Relaxed crystal structures

RbMnFeF6 (Imma), relaxed in r2SCAN+U:
{"group": "Imma", "cell": {"a": 7.499, "b": 7.397, "c": 10.539}, "sites": [["Rb", "4e", 0, 0.25, 0.3626], ["Mn", "4a", 0, 0, 0], ["Fe", "4d", 0.25, 0.25, 0.75], ["F", "4e", 0, 0.25, 0.0872], ["F", "4e", 0, 0.25, 0.6945], ["F", "16j", 0.2078, 0.0637, 0.8737]]}

RbAgMnF7 (P-31c), relaxed in r2SCAN+U:
{"group": "P-31c", "cell": {"a": 6.375, "c": 7.873}, "sites": [["Rb", "2d", "2/3", "1/3", 0.25], ["Ag", "2b", 0, 0, 0], ["Mn", "2c", "1/3", "2/3", 0.25], ["F", "2a", 0, 0, 0.25], ["F", "12i", 0.3173, 0.4286, 0.1133]]}

RbMnFeF6 (P4/nmm), relaxed in r2SCAN+U:
{"group": "P4/nmm", "origin": 2, "cell": {"a": 5.731, "c": 8.256}, "sites": [["Rb", "2a", 0.75, 0.25, 0], ["Mn", "2c", 0.25, 0.25, 0.2689], ["Fe", "2c", 0.25, 0.25, 0.7416], ["F", "2c", 0.25, 0.25, 0.5136], ["F", "2c", 0.25, 0.25, 0.9901], ["F", "8j", 0.509, 0.509, 0.2421]]}

RbMnFeF6 (F-43m), relaxed in HSE06:
{"group": "F-43m", "cell": {"a": 8.158}, "sites": [["Rb", "4c", 0.25, 0.25, 0.25], ["Mn", "4a", 0, 0, 0], ["Fe", "4b", 0.5, 0.5, 0.5], ["F", "24f", 0.2607, 0, 0]]}
